Relaxed point defects in Ba2SiTe4 (P21/m)

Each is one defect in a periodic cell, named by the atoms that it adds and removes. Nearby atoms may have rearranged, and its site needn't be the most stable one. Unless it was free, the lattice is the bulk crystal's, which may come from another functional.

One Te vacancy (Ba24Si12Te47), relaxed in HSE06+D3(BJ):
83
Lattice="0 14.881 0 -10.3307 -7.4405 9.104 11.5051 7.4405 8.903" pbc="T T T"
Si -2.137 9.182 1.916
Si -2.048 2.517 1.98
Te -0.728 0.344 2.499
Te -0.629 7.261 2.49
Te -0.847 11.257 2.452
Te 3.117 9.225 3.323
Te 3.088 16.74 3.284
Ba 3.88 13.102 3.738
Ba -3.313 -1.506 3.814
Ba -3.314 5.465 3.773
Ba 3.952 5.69 3.777
Ba 0.248 9.394 5.174
Ba 0.362 1.806 5.358
Te 1.07 5.334 5.593
Te 1.03 12.986 5.634
Te -6.172 -1.867 5.742
Te -6.167 5.463 5.721
Te -2.473 11.123 6.439
Te 4.853 11.124 6.444
Te -2.372 3.62 6.532
Te 4.912 3.676 6.471
Te -2.263 7.461 6.51
Te 4.978 14.97 6.481
Te 5.023 7.529 6.56
Te -2.295 0.087 6.705
Si 6.357 12.999 7.029
Si -0.891 5.51 7.112
Si 6.395 5.554 7.09
Si -0.955 12.946 7.132
Te 1.674 9.142 8.355
Te 9.063 9.38 8.373
Te 9.02 16.518 8.358
Te -5.614 1.72 8.506
Te 1.731 1.754 8.478
Ba 2.815 5.607 8.54
Te -5.505 9.191 8.492
Ba 10.098 12.894 8.52
Ba 10.147 20.693 8.536
Ba -4.447 5.625 8.635
Ba 2.816 13.092 8.555
Ba -4.475 -1.847 8.677
Ba -8.9 -5.577 9.412
Ba -1.707 9.313 9.387
Ba 5.696 9.396 9.385
Ba 5.649 16.753 9.376
Ba -8.992 1.937 9.515
Ba -1.648 1.953 9.5
Te 6.788 5.438 9.547
Te 6.706 12.952 9.501
Te -7.873 5.549 9.637
Te -0.559 5.485 9.586
Te -0.555 12.801 9.583
Te -7.909 -2.126 9.674
Si 2.064 9.25 10.816
Si 2.111 1.817 10.942
Si -5.211 1.827 10.959
Si -5.204 9.291 10.974
Te 3.479 3.806 11.421
Te 3.598 7.405 11.427
Te 3.404 11.236 11.375
Te -3.858 3.812 11.512
Te -3.806 11.239 11.532
Te 3.602 14.82 11.519
Te -3.691 -0.03 11.565
Te -3.742 7.396 11.58
Te 0.072 9.203 12.299
Te 7.365 9.405 12.309
Te 7.384 16.445 12.282
Te 0.099 1.783 12.39
Ba 0.901 5.693 12.777
Ba 0.857 13.085 12.766
Ba 4.484 9.397 14.169
Ba 4.61 16.876 14.174
Ba -2.734 1.979 14.299
Ba -2.718 9.37 14.28
Te -1.935 -1.903 14.731
Te -1.956 5.56 14.687
Te 1.86 3.665 15.409
Te 2.006 14.977 15.449
Te 1.772 11.135 15.515
Te 1.917 7.504 15.598
Si 3.312 5.541 16.093
Si 3.319 12.985 16.057
